Relaxed structures from a DFT study of gaseous Ti(SiMe3)Cl3; name: trichloro(trimethylsilyl)titanium

They can include metastable forms and fragments. An ion may have rearranged or come apart. Learned potentials proposed many of the starting structures.

The neutral form of Ti(SiMe3)Cl3 (3 C, 3 Cl, 9 H, 1 Si and 1 Ti atoms, singlet), relaxed in ωB97X-D3(BJ):
17
pbc="F F F"
Ti -0.546 -1.687 1.533
C -1.075 1.58 0.247
Si 0.039 0.121 -0.11
C 1.839 0.549 0.158
C -0.258 -0.569 -1.821
H -2.135 1.309 0.125
H -0.847 2.401 -0.452
H -0.929 1.951 1.273
H 2.011 0.92 1.179
H 2.484 -0.327 -0.007
H 2.142 1.339 -0.551
H 0.373 -1.45 -2.009
H -1.311 -0.863 -1.954
H -0.016 0.196 -2.578
Cl 0.91 -3.12 0.757
Cl -2.634 -1.844 0.906
Cl -0.047 -0.506 3.304

The cation of Ti(SiMe3)Cl3 (3 C, 3 Cl, 9 H, 1 Si and 1 Ti atoms, charge +1, doublet), relaxed in ωB97X-D3(BJ):
17
pbc="F F F"
Ti -1.681 -0.312 1.962
C -0.793 1.081 0.193
Si 0.453 -0.224 -0.359
C 2.181 0.261 0.024
C 0.071 -0.893 -2.025
H -1.863 0.827 0.023
H -0.661 1.959 -0.46
H -0.616 1.519 1.201
H 2.295 0.572 1.074
H 2.871 -0.575 -0.168
H 2.482 1.103 -0.622
H 0.719 -1.753 -2.255
H -0.978 -1.215 -2.105
H 0.255 -0.118 -2.788
Cl -0.041 -1.809 1.041
Cl -3.684 -0.915 1.411
Cl -1.009 0.491 3.854

The anion of Ti(SiMe3)Cl3 (3 C, 3 Cl, 9 H, 1 Si and 1 Ti atoms, charge -1, doublet), relaxed in ωB97X-D3(BJ):
17
pbc="F F F"
Ti -0.584 -1.777 1.616
C -1.012 1.594 0.2
Si 0.05 0.04 -0.055
C 1.855 0.623 0.058
C -0.211 -0.479 -1.864
H -2.082 1.353 0.087
H -0.755 2.385 -0.528
H -0.869 1.998 1.215
H 2.073 1.004 1.07
H 2.546 -0.215 -0.137
H 2.072 1.426 -0.669
H 0.42 -1.349 -2.111
H -1.26 -0.771 -2.035
H 0.039 0.341 -2.562
Cl 0.818 -3.418 0.89
Cl -2.835 -2.123 1.251
Cl -0.263 -0.631 3.575

The neutral form of Ti(SiMe3)Cl2 (3 C, 2 Cl, 9 H, 1 Si and 1 Ti atoms, doublet), relaxed in ωB97X-D3(BJ):
16
pbc="F F F"
Ti 1.33 2.174 -0.128
C -1.785 0.334 -0.452
Si -0.001 -0.029 0.027
C 0.725 -1.258 -1.197
C 0.057 -0.743 1.763
H -1.847 0.762 -1.465
H -2.375 -0.598 -0.44
H -2.258 1.041 0.247
H 1.769 -1.51 -0.949
H 0.141 -2.194 -1.185
H 0.706 -0.857 -2.222
H -0.524 -1.68 1.812
H -0.365 -0.04 2.497
H 1.09 -0.966 2.07
Cl 2.016 2.799 1.885
Cl 1.321 2.765 -2.264

The cation of Ti(SiMe3)Cl2 (3 C, 2 Cl, 9 H, 1 Si and 1 Ti atoms, charge +1, triplet), relaxed in ωB97X-D3(BJ):
16
pbc="F F F"
Ti 0.646 2.752 -0.065
C -1.022 0.985 -0.124
Si 0.255 -0.403 -0.13
C 0.151 -1.442 -1.642
C 0.359 -1.255 1.493
H -1.056 1.608 -1.049
H -2.023 0.525 -0.115
H -1.046 1.614 0.795
H 0.998 -2.145 -1.685
H -0.778 -2.036 -1.619
H 0.154 -0.838 -2.561
H -0.568 -1.827 1.67
H 0.491 -0.546 2.324
H 1.2 -1.965 1.504
Cl 0.164 4.219 1.525
Cl 2.074 0.753 -0.32

The anion of Ti(SiMe3)Cl2 (3 C, 2 Cl, 9 H, 1 Si and 1 Ti atoms, charge -1, triplet), relaxed in ωB97X-D3(BJ):
16
pbc="F F F"
Ti 1.783 -1.999 0.521
C -0.072 0.449 -1.808
Si 0.051 -0.079 0.026
C 0.387 1.579 0.919
C -1.759 -0.475 0.496
H -0.392 -0.395 -2.443
H 0.908 0.79 -2.184
H -0.798 1.272 -1.945
H 1.386 1.968 0.659
H -0.361 2.345 0.645
H 0.358 1.453 2.015
H -1.847 -0.693 1.574
H -2.121 -1.365 -0.046
H -2.434 0.369 0.259
Cl 1.019 -4.006 1.443
Cl 3.893 -1.212 -0.133
